Relaxed structures: Ag3Sn with Au on 5 of 18 Ag sites

The cell and atoms relaxed within their starting symmetry. The learned potential PET-MAD chose the sites of any additives.

The crystal (Ag13Au5Sn6), relaxed in r2SCAN:
24
Lattice="7.1418 -0.0392 0.0622 3.2435 6.9103 -0.0101 0.65 1.5229 9.1469" pbc="T T T"
Ag 4.567 5.034 0.291
Au 2.281 3.149 0.515
Sn 6.545 2.835 1.12
Ag 4.181 0.988 1.271
Ag 1.325 0.654 1.802
Sn 9.33 5.694 2.054
Au 6.459 5.396 2.549
Ag 4.157 3.546 2.767
Ag 8.496 3.166 3.405
Au 6.177 1.335 3.62
Sn 3.312 1.007 4.141
Ag 4.165 6.12 4.272
Ag 8.484 5.724 4.898
Sn 6.102 3.915 5.072
Au 3.242 3.618 5.595
Ag 0.933 1.754 5.822
Ag 5.261 1.382 6.441
Au 6.182 6.44 6.63
Sn 3.307 6.12 7.137
Ag 8.066 4.277 7.39
Ag 5.263 3.95 7.959
Sn 2.903 2.147 8.092
Ag 7.125 1.798 8.679
Ag 8.075 6.857 8.886
